Relaxed structures from a DFT study of these cases:
- an O vacancy with added NH near the interface of amorphous SiO2 on amorphous InGaZnO4
- an O vacancy near the interface of amorphous SiO2 on amorphous InGaZnO4

They can include metastable forms and reference structures, such as a clean host or a free molecule. Learned potentials proposed many of the starting structures, and made any amorphous part.

A periodic cell (Ga20HIn20NO149Si35Zn20, charge +1, net moment 1 μB), relaxed in r2SCAN:
246
Lattice="11 0 0 0 11 0 0 0 26.3236" pbc="T T T"
O 6.878 4.547 -0.002
Si 9.335 10.1 0.099
O 4.729 10.283 0.133
O 7.639 9.976 0.169
O 6.718 1.894 0.402
O 9.771 0.563 0.489
O 1.565 7.465 0.531
Zn 8.834 2.156 0.609
O 4.644 3.755 0.585
Zn 0.461 5.784 0.585
Ga 6.288 0.155 0.733
O 2.15 2.495 0.745
O 2.065 10.406 0.825
In 5.423 5.803 0.943
O 9.559 6.017 1.018
O 10.022 9.037 1.149
O 6.664 7.476 1.166
In 8.66 7.587 1.905
Ga 0.933 8.749 1.882
Zn 3.015 3.88 1.967
In 1.88 1.003 2.207
O 9.068 3.231 2.194
O 1.08 4.736 2.201
O 6.071 10.806 2.505
O 4.315 5.418 2.688
Zn 4.618 9.399 2.671
O 2.717 8.472 2.835
Ga 10.707 3.621 2.875
O 10.967 7.503 3.086
O 6.028 2.857 3.185
O 0.735 10.267 3.156
O 3.508 10.946 3.328
O 0.486 2.045 3.39
Zn 7.877 2.473 3.465
O 3.174 2.558 3.45
Zn 3.681 7.01 3.738
O 8.178 8.562 3.685
Ga 5.563 4.524 3.792
O 7.026 5.643 3.914
Zn 0.818 5.931 3.874
Zn 7.406 10.298 3.878
In 5.035 1.222 4
O 5.148 8.248 4.243
Ga 2.253 9.845 4.154
O 8.564 0.832 4.252
O 10.376 4.549 4.508
In 10.648 0.618 4.687
In 9.972 8.187 4.8
O 2.422 6.163 4.934
Zn 6.838 7.422 4.856
Ga 2.561 2.235 5.161
O 6.161 10.918 5.298
O 1.769 0.587 5.422
In 8.416 4.953 5.357
O 4.778 4.611 5.457
O 7.287 3.172 5.622
O 2.686 9.026 5.714
O 10.632 9.835 5.779
O 4.27 1.919 5.933
O 8.595 6.973 5.874
Zn 5.02 9.33 5.957
O 0.194 7.004 6.12
O 10.08 1.884 6.328
O 1.873 3.571 6.291
Zn 10.87 3.67 6.325
Ga 3.163 5.004 6.276
In 7.894 1.241 6.365
Ga 1.902 7.538 6.495
Ga 5.64 3.516 6.732
O 6.206 7.957 6.927
O 9.425 4.768 7.284
In 2.026 10.504 7.254
O 3.036 6.413 7.439
O 8.217 10.495 7.425
Ga 9.995 6.623 7.516
Ga 4.533 0.995 7.649
Zn 10.075 9.818 7.646
O 4.267 10.178 7.586
O 6.149 1.857 7.681
O 6.555 4.902 7.719
Ga 7.525 8.844 7.843
O 3.995 3.919 7.891
O 1.561 8.631 8.168
O 2.788 1.273 8.283
Zn 10.357 1.666 8.324
Zn 5.63 6.641 8.329
O 9.207 8.125 8.318
O 0.35 0.024 8.445
Ga 2.383 3.061 8.421
O 8.485 2.214 8.551
Ga 7.974 4.035 8.58
O 0.551 3.251 8.741
O 0.349 6.141 8.787
In 2.261 6.968 9.381
Ga 6.841 1.49 9.524
O 4.324 7.677 9.476
O 6.845 9.165 9.55
Ga 10.776 4.654 9.692
In 4.766 9.64 9.737
O 5.081 0.722 9.775
Zn 4.838 4.149 9.761
O 8.935 4.939 9.9
Zn 0.93 9.642 9.943
O 6.606 3.323 10.015
O 3.12 3.079 10.238
O 6.271 6.192 10.365
O 3.506 5.588 10.534
O 2.827 10.114 10.722
O 10.262 10.32 10.722
In 3.082 1.135 10.831
In 8.403 9.465 10.847
O 7.724 0.793 11.057
Ga 7.92 5.956 11.118
O 1.381 8.021 11.088
O 0.581 5.005 11.316
Ga 4.758 6.798 11.261
O 9.879 2.639 11.395
Zn 2.456 4.312 11.55
Ga 10.479 0.91 11.646
O 8.995 7.379 11.6
In 7.854 2.856 11.815
O 1.226 1.468 11.886
O 4.747 8.533 12.043
In 0.152 6.899 12.338
O 5.704 2.61 12.472
N 7.605 4.829 12.611
Zn 10.932 3.777 12.698
In 2.683 8.971 12.7
O 7.507 9.431 12.74
O 3.589 1.06 12.949
O 4.485 5.822 13.06
H 8.399 4.962 13.231
O 9.897 0.057 13.267
Zn 7.866 0.294 13.275
O 2.335 4.298 13.443
Si 5.048 1.476 13.481
O 2.128 6.99 13.457
Ga 5.739 9.187 13.545
O 10.252 5.476 13.643
Zn 8.492 7.929 13.553
O 10.395 8.409 13.645
O 5.916 0.139 13.659
In 5.905 4.439 13.844
O 1.319 10.241 13.809
O 8.222 2.111 13.92
Si 3.032 5.702 13.905
In 1.718 1.46 13.951
Si 10.742 9.917 14.093
O 10.889 2.576 14.193
O 6.67 7.802 14.475
O 4.042 9.246 14.507
O 5.078 2.627 14.644
Si 9.435 2.509 14.939
Si 9.796 5.437 15.202
O 8.678 6.629 15.404
O 9.089 4.011 15.47
O 3.423 5.675 15.481
O 6.343 5.332 15.576
O 10.246 10.052 15.631
Si 7.035 6.749 15.681
O 2.366 1.864 15.791
O 0.068 5.64 16.143
Si 4.033 9.644 16.104
O 9.592 1.533 16.208
O 5.313 10.612 16.288
O 2.708 10.409 16.614
O 7.828 10.689 16.59
Si 9.415 10.99 16.656
O 4.396 3.7 16.979
Si 3.607 5.102 16.993
Si 2.498 0.964 17.106
O 6.716 7.378 17.127
O 4.27 8.378 17.056
Si 6.444 0.168 17.288
O 6.272 1.779 17.376
O 2.12 4.915 17.628
Si 0.599 5.463 17.652
Si 4.936 2.529 17.94
Si 5.288 7.455 17.908
O 1.196 1.076 18.049
O 3.761 1.417 18.031
O 4.495 6.053 17.971
O 9.958 10.735 18.146
O 0.556 6.95 18.293
O 10.617 4.481 18.488
O 6.329 10.558 18.781
Si 10.943 0.715 18.984
O 10.055 2.027 19.316
O 5.321 3.136 19.391
O 5.694 8.067 19.357
Si 1.095 7.349 19.75
O 2.565 8.033 19.654
Si 10.351 3.537 19.78
Si 5.786 9.592 19.948
O 0.444 0.013 20.338
O 3.12 4.097 20.431
O 4.259 9.921 20.386
O 0.103 8.4 20.474
O 1.222 6.005 20.629
O 0.674 3.464 20.698
Si 4.695 3.881 20.667
O 9.127 4.101 20.702
O 5.312 5.365 20.893
Si 3.278 8.76 20.924
Si 1.751 4.568 21.12
Si 0.584 9.726 21.291
O 6.658 9.761 21.29
O 4.027 7.612 21.799
O 2.114 9.484 21.777
O 4.937 3.009 22.005
Si 5.028 6.385 22.117
Si 8.814 3.961 22.285
O 7.517 3.04 22.532
O 6.474 6.977 22.484
O 10.723 9.939 22.616
O 1.926 4.684 22.715
Si 6.676 10.366 22.814
O 6.013 0.84 22.877
O 8.899 8.061 22.864
Si 6.079 2.438 22.992
O 10.146 3.408 23.017
O 8.546 5.414 23.021
Si 7.871 6.887 23.245
O 8.248 10.612 23.15
O 4.391 5.516 23.359
Si 9.401 9.522 23.401
Si 2.933 5.026 23.916
O 5.996 9.384 23.882
O 5.756 2.898 24.518
Si 10.564 3.421 24.587
O 2.377 6.317 24.742
O 0.729 2.33 24.835
O 2.97 3.665 24.81
O 7.614 6.932 24.859
O 9.741 9.493 24.974
O 2.839 9.064 25.095
O 2.982 0.896 25.158
O 10.905 4.912 25.184
O 9.127 3.159 25.336
Si 2.237 2.344 25.447
In 8.714 5.258 25.655
Si 2.765 7.55 25.721
In 6.194 8.442 25.654
Si 3.14 10.448 25.924
Si 5.94 3.213 26.092
O 4.32 7.267 26.202

A periodic cell (Ga20HIn20NO149Si35Zn20, charge +2), relaxed in r2SCAN:
246
Lattice="11 0 0 0 11 0 0 0 26.3236" pbc="T T T"
O 6.863 4.532 0.02
Si 9.304 10.091 0.086
O 7.607 9.969 0.173
O 4.663 10.278 0.237
O 6.697 1.896 0.41
O 9.744 0.555 0.466
O 1.556 7.465 0.527
Zn 8.82 2.154 0.599
O 4.613 3.759 0.581
Zn 0.46 5.787 0.554
Ga 6.269 0.158 0.725
O 2.113 2.517 0.732
O 1.983 10.402 0.815
In 5.415 5.802 0.934
O 9.565 6.012 1.03
O 10.008 9.043 1.145
O 6.685 7.456 1.17
Zn 3.018 3.894 1.949
In 8.677 7.583 1.935
Ga 0.915 8.786 1.851
In 1.84 1.029 2.184
O 9.093 3.232 2.183
O 1.091 4.77 2.204
O 6.085 10.869 2.511
Zn 4.585 9.467 2.562
O 4.335 5.448 2.7
O 2.671 8.507 2.816
Ga 10.713 3.664 2.878
O 10.948 7.535 3.094
O 6.064 2.922 3.215
O 0.707 10.309 3.166
O 3.486 10.997 3.275
O 0.517 2.105 3.425
O 3.204 2.608 3.448
Zn 7.901 2.499 3.459
Zn 3.683 7.062 3.686
O 8.197 8.598 3.714
Ga 5.591 4.585 3.811
Zn 0.842 5.975 3.847
O 7.058 5.708 3.949
Zn 7.404 10.341 3.877
In 5.025 1.276 3.961
O 5.131 8.326 4.142
Ga 2.253 9.885 4.123
O 8.579 0.87 4.28
O 10.371 4.605 4.516
In 10.666 0.652 4.692
Zn 6.82 7.496 4.79
In 10.007 8.23 4.824
O 2.439 6.221 4.935
Ga 2.561 2.279 5.144
O 6.144 10.987 5.277
O 1.794 0.625 5.417
In 8.43 5.026 5.407
O 4.819 4.688 5.487
O 7.316 3.244 5.68
O 2.723 9.088 5.69
O 10.686 9.872 5.808
O 4.282 1.988 5.927
Zn 5.002 9.414 5.865
O 8.659 7.037 5.96
Ga 3.165 5.016 6.242
O 0.261 7.061 6.168
O 10.13 1.914 6.347
O 1.877 3.624 6.268
Zn 10.878 3.705 6.296
In 7.924 1.292 6.375
Ga 1.984 7.587 6.471
Ga 5.649 3.544 6.752
O 6.196 7.993 6.767
In 2.023 10.548 7.242
O 9.464 4.822 7.358
O 3.218 6.482 7.393
O 8.189 10.484 7.373
Ga 10.04 6.693 7.536
Ga 4.544 1.007 7.605
Zn 10.05 9.895 7.642
O 4.29 10.189 7.571
O 6.155 1.871 7.679
O 6.527 4.955 7.776
Ga 7.525 8.798 7.762
O 4.007 3.982 7.926
Zn 5.332 6.631 7.92
O 1.694 8.647 8.18
O 2.817 1.297 8.272
Zn 10.405 1.714 8.353
O 9.232 8.184 8.369
O 0.357 0.031 8.479
O 8.513 2.232 8.508
Ga 2.453 3.077 8.488
Ga 7.985 4.067 8.597
O 0.622 3.277 8.806
O 0.411 6.196 8.833
In 2.367 6.983 9.373
Ga 6.866 1.458 9.482
O 4.495 7.602 9.457
O 6.858 9.108 9.471
Ga 10.81 4.696 9.675
In 4.798 9.629 9.695
O 5.12 0.71 9.785
Zn 4.945 4.211 9.848
Zn 1.041 9.649 9.928
O 6.684 3.295 9.992
O 8.973 4.835 10.011
O 3.206 3.096 10.287
O 3.52 5.633 10.625
In 8.483 9.467 10.666
O 2.887 10.146 10.733
O 10.407 10.2 10.845
O 7.802 0.711 10.949
In 3.216 1.152 10.924
O 6.331 5.883 10.857
O 1.498 7.997 11.08
Ga 8.065 5.865 11.343
Ga 4.843 6.813 11.267
O 9.934 2.414 11.392
O 0.539 4.985 11.395
Zn 2.453 4.325 11.551
O 9.117 7.35 11.56
In 7.948 2.837 11.697
Ga 10.671 0.759 11.796
O 1.336 1.535 12.036
O 4.745 8.529 12.008
In 0.15 6.942 12.248
O 7.513 9.379 12.528
O 6.066 2.703 12.621
Zn 10.852 3.627 12.581
In 2.705 8.909 12.723
O 3.755 1.368 12.978
N 8.243 4.798 12.969
Zn 7.92 0.239 13.078
O 4.393 5.961 13.223
Ga 5.772 9.25 13.449
O 9.933 10.978 13.373
O 5.985 0.132 13.477
Si 5.26 1.588 13.548
O 2.373 4.187 13.475
O 1.972 6.853 13.483
Zn 8.495 8.017 13.466
O 9.666 5.176 13.566
O 10.375 8.276 13.718
O 1.341 10.075 13.768
H 5.146 5.819 13.879
In 1.998 1.991 14.009
O 8.29 1.978 14.047
Si 2.933 5.646 14.002
Si 10.805 9.799 14.152
O 10.911 2.711 14.255
In 6.808 3.636 14.542
O 6.775 7.946 14.462
O 4.108 9.254 14.457
O 5.301 2.302 14.976
Si 9.542 2.355 15.026
O 6.093 5.463 15.072
Si 9.534 5.249 15.27
O 8.873 3.795 15.638
O 3.259 5.639 15.569
O 8.513 6.441 15.585
Si 6.894 6.758 15.573
O 10.291 9.887 15.692
O 2.196 2.092 15.965
O 10.937 5.428 16.011
Si 4.07 9.713 16.042
O 9.822 1.392 16.257
O 5.418 10.572 16.269
O 2.764 10.572 16.422
O 7.906 10.7 16.659
Si 9.509 10.861 16.718
O 6.464 7.209 17.038
O 4.147 8.447 17.028
Si 2.5 1.031 17.119
O 4.457 3.77 17.072
Si 3.484 5.049 17.07
Si 6.493 0.168 17.311
O 6.345 1.786 17.434
O 1.98 4.747 17.614
Si 0.484 5.355 17.573
Si 5.098 7.466 17.887
O 3.81 1.416 18.001
Si 4.98 2.525 17.963
O 4.233 6.115 18.034
O 1.275 0.971 18.156
O 0.498 6.868 18.159
O 10.044 10.614 18.205
O 10.467 4.431 18.427
O 6.316 10.559 18.797
Si 10.977 0.651 19.038
O 10.059 1.964 19.281
O 5.633 8.073 19.291
O 5.336 3.076 19.44
O 2.498 8.026 19.537
Si 1.037 7.319 19.622
Si 10.297 3.484 19.746
Si 5.721 9.583 19.931
O 4.179 9.895 20.329
O 3.109 4.083 20.42
O 0.047 8.371 20.356
O 0.415 10.995 20.43
O 1.193 5.987 20.515
O 0.645 3.468 20.629
Si 4.678 3.838 20.689
O 9.072 4.016 20.678
Si 3.218 8.701 20.839
O 5.329 5.31 20.891
Si 1.721 4.57 21.067
Si 0.535 9.635 21.275
O 6.557 9.719 21.298
O 3.986 7.545 21.68
O 2.059 9.355 21.746
O 4.883 2.975 22.037
Si 4.993 6.353 22.08
Si 8.768 3.906 22.266
O 7.48 2.977 22.529
O 6.414 6.974 22.488
O 10.694 9.808 22.616
O 1.869 4.721 22.666
Si 6.625 10.33 22.816
O 5.969 0.805 22.903
O 8.848 8.001 22.856
Si 6.039 2.403 23.006
O 10.114 3.385 22.999
O 8.48 5.364 22.971
O 8.211 10.555 23.108
Si 7.819 6.83 23.226
O 4.34 5.505 23.324
Si 9.351 9.457 23.388
Si 2.881 5.026 23.88
O 5.954 9.374 23.916
O 5.728 2.888 24.528
Si 10.532 3.408 24.568
O 2.355 6.312 24.736
O 0.693 2.313 24.826
O 2.921 3.659 24.77
O 7.579 6.871 24.845
O 9.676 9.453 24.967
O 2.829 9.063 25.103
O 2.96 0.892 25.178
O 10.879 4.899 25.17
O 9.095 3.155 25.324
Si 2.202 2.344 25.432
In 8.7 5.246 25.678
Si 2.755 7.543 25.713
In 6.214 8.404 25.654
Si 3.097 10.443 25.943
Si 5.915 3.209 26.097
O 4.312 7.263 26.2

A periodic cell (Ga20HIn20NO149Si35Zn20, charge +2), relaxed in r2SCAN:
246
Lattice="11 0 0 0 11 0 0 0 26.3236" pbc="T T T"
Si 9.311 10.094 0.115
O 4.718 10.271 0.138
O 7.621 9.969 0.184
O 6.717 1.891 0.416
O 9.746 0.556 0.527
O 1.553 7.465 0.521
Zn 8.823 2.161 0.621
O 4.645 3.751 0.583
Zn 0.449 5.785 0.573
Ga 6.275 0.154 0.729
O 2.159 2.496 0.738
O 2.053 10.397 0.821
In 5.408 5.798 0.911
O 9.538 6.013 0.999
O 6.621 7.489 1.173
O 10.001 9.036 1.169
In 8.618 7.576 1.88
Ga 0.932 8.747 1.863
Zn 3.018 3.874 1.957
In 1.886 1.003 2.194
O 9.054 3.228 2.212
O 1.073 4.734 2.191
O 6.068 10.804 2.506
Zn 4.624 9.389 2.646
O 4.315 5.42 2.678
O 2.742 8.465 2.822
Ga 10.706 3.623 2.869
O 10.993 7.497 3.078
O 6.02 2.861 3.18
O 0.739 10.25 3.156
O 3.513 10.94 3.319
O 0.469 2.033 3.358
O 3.16 2.551 3.447
Zn 7.867 2.493 3.5
Zn 3.691 7.002 3.73
O 8.176 8.562 3.672
Ga 5.563 4.532 3.78
O 7.026 5.651 3.924
Zn 0.836 5.922 3.857
Zn 7.415 10.299 3.857
In 5.033 1.221 3.99
Ga 2.266 9.831 4.135
O 8.565 0.833 4.263
O 5.158 8.246 4.258
O 10.383 4.543 4.508
In 10.66 0.611 4.664
In 9.985 8.191 4.766
O 2.428 6.165 4.937
Zn 6.851 7.427 4.869
Ga 2.568 2.229 5.167
O 6.184 10.908 5.284
O 1.76 0.582 5.415
O 4.779 4.599 5.447
In 8.42 4.956 5.365
O 7.313 3.161 5.591
O 2.669 9.026 5.709
O 10.571 9.851 5.776
O 4.274 1.901 5.922
O 8.602 6.982 5.851
Zn 5.036 9.328 5.956
O 0.194 7.029 6.11
O 10.116 1.869 6.336
O 1.883 3.571 6.292
Zn 10.884 3.678 6.317
Ga 3.174 4.998 6.282
In 7.912 1.235 6.366
Ga 1.912 7.524 6.473
Ga 5.652 3.519 6.722
O 6.228 7.959 6.934
In 2.026 10.503 7.245
O 9.456 4.786 7.28
O 3.042 6.419 7.435
Ga 10.007 6.64 7.506
O 8.176 10.53 7.522
O 6.156 1.849 7.632
Zn 10.044 9.832 7.635
O 4.276 10.162 7.561
Ga 4.529 0.984 7.655
O 6.588 4.919 7.667
O 4.016 3.922 7.894
Ga 7.522 8.844 7.895
O 2.769 1.267 8.243
O 1.567 8.655 8.184
Zn 10.368 1.684 8.336
Zn 5.636 6.62 8.333
O 9.221 8.136 8.3
Ga 2.404 3.055 8.431
O 0.322 0.018 8.47
O 8.513 2.241 8.486
Ga 7.974 4.051 8.588
O 0.567 3.258 8.756
O 0.37 6.166 8.77
Ga 6.843 1.476 9.433
In 2.278 6.976 9.379
O 4.342 7.65 9.48
O 6.848 9.084 9.612
O 5.069 0.709 9.702
Ga 10.773 4.688 9.653
In 4.769 9.619 9.741
Zn 4.862 4.141 9.799
O 6.644 3.304 9.946
O 8.94 4.961 9.897
Zn 0.931 9.636 9.94
O 3.155 3.063 10.234
O 6.229 6.089 10.388
O 3.452 5.588 10.556
O 2.83 10.123 10.71
O 10.328 10.334 10.801
O 7.71 0.711 10.903
In 3.137 1.135 10.901
In 8.393 9.565 10.897
O 1.364 8.031 11.078
Ga 7.894 5.913 11.159
O 0.532 4.995 11.317
Ga 4.743 6.752 11.299
O 9.809 2.546 11.394
Zn 2.382 4.285 11.512
O 8.939 7.372 11.629
Ga 10.582 0.906 11.773
In 7.779 2.728 11.816
O 1.277 1.612 11.931
O 4.744 8.512 12.042
O 5.727 2.477 12.349
In 0.133 6.916 12.345
Zn 10.714 3.804 12.622
N 7.586 4.727 12.614
In 2.68 8.967 12.722
O 7.552 9.482 12.825
O 3.605 1.044 12.995
O 4.495 5.734 13.057
O 9.89 0.045 13.327
H 8.348 4.87 13.268
O 2.384 4.176 13.443
O 2.135 6.891 13.395
Si 5.085 1.5 13.501
Ga 5.724 9.184 13.548
Zn 7.901 0.227 13.642
O 10.223 5.491 13.644
Zn 8.494 7.91 13.569
O 5.933 0.126 13.694
O 10.387 8.403 13.673
O 1.334 10.211 13.735
In 5.879 4.277 13.871
Si 3.05 5.631 13.896
In 1.907 1.963 13.962
O 8.216 2.09 14.004
O 10.859 2.646 14.142
Si 10.801 9.906 14.119
O 6.641 7.742 14.388
O 4.05 9.221 14.511
O 5 2.567 14.698
Si 9.462 2.537 14.979
Si 9.778 5.461 15.211
O 8.645 6.641 15.396
O 9.085 4.031 15.499
O 6.334 5.296 15.543
O 3.392 5.631 15.475
Si 6.989 6.726 15.635
O 10.312 10.054 15.663
O 2.17 2.019 15.929
O 0.049 5.685 16.145
Si 4.027 9.684 16.094
O 9.697 1.554 16.226
O 5.353 10.585 16.281
O 2.713 10.515 16.509
O 7.868 10.761 16.488
Si 9.468 0.009 16.661
O 4.398 3.73 17.034
Si 3.579 5.104 17.009
O 6.632 7.413 17.041
Si 2.462 1.01 17.135
O 4.19 8.439 17.091
Si 6.482 0.179 17.258
O 6.285 1.783 17.371
O 2.088 4.923 17.633
Si 0.578 5.498 17.66
Si 4.951 2.532 17.946
Si 5.238 7.495 17.884
O 3.769 1.423 18.012
O 4.448 6.096 17.957
O 1.221 0.998 18.159
O 9.926 10.751 18.174
O 0.562 6.986 18.297
O 10.579 4.528 18.489
O 6.423 10.543 18.743
Si 10.908 0.721 19.038
O 10.039 2.062 19.299
O 5.714 8.077 19.323
O 5.345 3.106 19.41
O 2.588 8.077 19.634
Si 1.131 7.374 19.748
Si 10.328 3.57 19.774
Si 5.836 9.601 19.914
O 4.309 9.954 20.341
O 0.327 0.038 20.426
O 3.116 4.04 20.415
O 0.142 8.406 20.501
O 1.289 6.018 20.603
O 0.653 3.493 20.684
Si 4.694 3.866 20.665
O 9.113 4.129 20.714
O 5.271 5.37 20.874
Si 3.313 8.811 20.894
Si 1.763 4.564 21.098
Si 0.599 9.734 21.326
O 6.696 9.755 21.266
O 2.158 9.56 21.74
O 4.05 7.656 21.778
O 4.939 3.019 22.02
Si 5.018 6.402 22.093
Si 8.813 3.966 22.296
O 7.519 3.046 22.545
O 6.482 6.959 22.456
O 1.93 4.676 22.697
O 10.789 9.872 22.694
Si 6.712 10.365 22.786
O 6.04 0.835 22.852
O 8.903 8.048 22.881
Si 6.084 2.431 22.989
O 10.144 3.401 23.02
O 8.546 5.406 23.07
O 8.288 10.608 23.122
Si 7.859 6.887 23.25
O 4.38 5.547 23.348
Si 9.418 9.504 23.415
Si 2.929 5.03 23.898
O 6.032 9.388 23.862
O 5.755 2.87 24.523
Si 10.57 3.408 24.585
O 2.354 6.311 24.732
O 0.738 2.322 24.834
O 2.974 3.671 24.802
O 7.581 6.935 24.863
O 9.717 9.486 24.999
O 2.828 9.063 25.085
O 2.988 0.894 25.16
O 10.898 4.903 25.181
Si 2.248 2.347 25.438
O 9.139 3.143 25.35
In 8.707 5.253 25.616
In 6.171 8.447 25.636
Si 2.749 7.546 25.702
Si 3.13 10.443 25.917
Si 5.941 3.205 26.088
O 4.305 7.263 26.181
O 6.88 4.54 26.314

A periodic cell (Ga20HIn20NO149Si35Zn20, charge +3, net moment 1 μB), relaxed in r2SCAN:
246
Lattice="11 0 0 0 11 0 0 0 26.3236" pbc="T T T"
Si 9.321 10.087 0.097
O 7.632 9.954 0.166
O 4.701 10.241 0.205
O 6.723 1.875 0.408
O 1.565 7.445 0.536
O 9.744 0.545 0.555
Zn 8.82 2.15 0.624
O 4.659 3.737 0.596
Zn 0.459 5.772 0.568
Ga 6.284 0.136 0.725
O 2.163 2.471 0.751
O 2.031 10.365 0.831
In 5.419 5.782 0.919
O 9.548 5.995 1.01
O 6.626 7.48 1.178
O 10.012 9.026 1.151
In 8.624 7.574 1.864
Ga 0.949 8.752 1.851
Zn 3.033 3.853 1.951
In 1.889 0.985 2.205
O 9.067 3.207 2.218
O 1.082 4.715 2.188
O 6.084 10.802 2.509
Zn 4.62 9.391 2.591
O 4.314 5.408 2.683
O 2.765 8.459 2.828
Ga 10.72 3.606 2.873
O 0.009 7.5 3.079
O 6.036 2.853 3.197
O 0.751 10.243 3.167
O 3.52 10.931 3.323
O 0.485 2.023 3.383
O 3.178 2.546 3.462
Zn 7.876 2.463 3.497
Zn 3.699 6.991 3.727
O 8.182 8.563 3.665
Ga 5.556 4.519 3.786
Zn 0.851 5.913 3.823
O 7.018 5.647 3.923
Zn 7.417 10.3 3.863
In 5.038 1.211 3.992
Ga 2.278 9.817 4.143
O 5.184 8.226 4.249
O 8.58 0.823 4.278
O 10.389 4.538 4.506
In 10.672 0.596 4.682
In 9.992 8.175 4.766
O 2.419 6.167 4.94
Zn 6.857 7.431 4.853
Ga 2.58 2.222 5.177
In 8.429 4.944 5.35
O 6.18 10.906 5.297
O 1.782 0.574 5.44
O 4.785 4.606 5.458
O 7.313 3.159 5.622
O 2.706 9.007 5.716
O 8.549 6.989 5.796
O 10.644 9.816 5.769
O 4.292 1.905 5.942
Zn 5.031 9.335 5.954
O 0.166 7.005 6.142
O 10.114 1.866 6.344
O 1.886 3.561 6.306
Zn 10.887 3.673 6.313
Ga 3.176 4.994 6.287
In 7.9 1.225 6.376
Ga 1.902 7.508 6.455
Ga 5.653 3.51 6.729
O 6.244 7.954 6.914
O 9.444 4.79 7.265
In 2.066 10.486 7.255
O 3.029 6.416 7.434
O 8.246 10.492 7.452
Ga 10.069 6.59 7.597
Zn 10.098 9.779 7.618
O 4.296 10.165 7.588
Ga 4.55 0.988 7.665
O 6.17 1.849 7.682
O 6.574 4.903 7.709
O 4.011 3.915 7.891
Ga 7.551 8.843 7.865
O 1.546 8.643 8.182
O 2.793 1.256 8.286
Zn 10.36 1.671 8.324
Zn 5.67 6.629 8.35
O 9.233 8.098 8.294
Ga 2.398 3.051 8.425
O 0.335 0.017 8.461
O 8.51 2.23 8.539
Ga 7.984 4.048 8.593
O 0.562 3.224 8.762
O 0.404 6.094 8.825
In 2.297 6.962 9.38
Ga 6.859 1.493 9.515
O 4.356 7.673 9.462
O 6.878 9.148 9.572
Ga 10.795 4.611 9.742
O 5.097 0.717 9.772
Zn 4.86 4.146 9.767
In 4.796 9.631 9.772
O 8.961 4.973 9.883
Zn 0.951 9.623 9.939
O 6.636 3.322 10.012
O 3.145 3.077 10.235
O 6.289 6.182 10.371
O 3.526 5.59 10.534
O 2.83 10.118 10.714
O 10.317 10.351 10.712
In 3.11 1.138 10.848
In 8.415 9.522 10.891
O 7.759 0.775 11.021
Ga 7.942 5.963 11.13
O 1.386 8.035 11.075
O 0.602 5.006 11.345
Ga 4.781 6.789 11.281
O 9.897 2.667 11.394
Zn 2.482 4.309 11.552
O 8.997 7.405 11.611
Ga 10.525 0.951 11.657
In 7.864 2.834 11.836
O 1.261 1.511 11.901
O 4.773 8.548 12.03
In 0.168 6.91 12.349
O 5.729 2.598 12.476
N 7.627 4.818 12.611
Zn 10.968 3.804 12.746
In 2.705 8.987 12.72
O 7.547 9.457 12.796
O 3.615 1.038 12.955
O 4.498 5.82 13.054
O 9.898 0.042 13.221
H 8.416 4.952 13.238
Zn 7.898 0.273 13.434
O 2.34 4.301 13.443
O 2.148 6.995 13.434
Si 5.068 1.476 13.491
Zn 8.513 7.915 13.581
O 10.417 8.419 13.647
Ga 5.743 9.187 13.566
O 5.942 0.141 13.674
O 10.265 5.496 13.653
O 1.327 10.268 13.789
O 8.241 2.102 13.945
In 5.92 4.443 13.853
Si 3.044 5.705 13.908
In 1.754 1.482 13.973
Si 10.759 9.928 14.089
O 10.893 2.562 14.193
O 6.662 7.778 14.443
O 4.049 9.251 14.508
O 5.077 2.634 14.647
Si 9.454 2.526 14.97
Si 9.805 5.462 15.216
O 8.679 6.654 15.392
O 9.096 4.032 15.461
O 3.438 5.678 15.476
O 6.364 5.326 15.582
O 10.244 10.094 15.61
Si 7.03 6.755 15.682
O 2.388 1.904 15.805
Si 4.032 9.654 16.115
O 9.605 1.557 16.236
O 0.069 5.662 16.158
O 5.328 10.602 16.288
O 2.708 10.441 16.589
O 7.837 10.709 16.571
Si 9.423 0.008 16.673
O 4.411 3.702 16.972
Si 3.612 5.099 16.995
Si 2.505 0.986 17.117
O 6.695 7.409 17.107
O 4.244 8.385 17.064
Si 6.451 0.168 17.296
O 6.277 1.779 17.375
O 2.123 4.907 17.616
Si 0.607 5.468 17.669
Si 4.949 2.537 17.947
Si 5.274 7.466 17.912
O 1.193 1.094 18.041
O 3.771 1.424 18.039
O 4.498 6.055 17.966
O 9.971 10.736 18.151
O 0.578 6.951 18.312
O 10.619 4.484 18.493
O 6.346 10.552 18.783
Si 10.951 0.726 18.993
O 10.051 2.031 19.321
O 5.333 3.152 19.392
O 5.694 8.068 19.357
O 2.58 8.028 19.681
Si 10.351 3.541 19.786
Si 1.107 7.351 19.774
Si 5.793 9.591 19.954
O 0.467 0.022 20.336
O 3.122 4.105 20.419
O 4.269 9.926 20.395
O 0.114 8.408 20.487
O 0.675 3.461 20.702
Si 4.695 3.894 20.666
O 9.132 4.113 20.716
O 1.222 6.006 20.656
O 5.308 5.378 20.903
Si 3.287 8.77 20.946
Si 1.754 4.562 21.122
Si 0.595 9.737 21.296
O 6.665 9.745 21.299
O 4.042 7.63 21.831
O 2.121 9.496 21.796
O 4.931 3.022 22.008
Si 5.031 6.391 22.131
Si 8.816 3.956 22.293
O 7.513 3.046 22.544
O 6.485 6.971 22.507
O 10.716 9.964 22.61
O 1.937 4.648 22.721
Si 6.663 10.365 22.814
O 6.008 0.841 22.855
O 8.918 8.056 22.886
Si 6.073 2.437 22.981
O 10.14 3.38 23.027
O 8.56 5.401 23.072
O 8.23 10.6 23.18
Si 7.884 6.886 23.258
O 4.396 5.52 23.378
Si 9.406 9.53 23.399
Si 2.943 5 23.916
O 5.957 9.41 23.897
O 5.754 2.876 24.52
Si 10.579 3.384 24.584
O 0.744 2.3 24.844
O 2.986 3.64 24.82
O 2.361 6.274 24.758
O 7.623 6.94 24.877
O 9.764 9.522 24.977
O 2.834 9.036 25.099
O 2.993 0.863 25.183
O 10.899 4.884 25.184
Si 2.254 2.32 25.449
O 9.154 3.126 25.366
In 8.716 5.242 25.617
In 6.176 8.419 25.63
Si 2.759 7.519 25.712
Si 3.125 10.412 25.936
Si 5.947 3.194 26.085
O 4.316 7.242 26.191
O 6.892 4.526 26.319
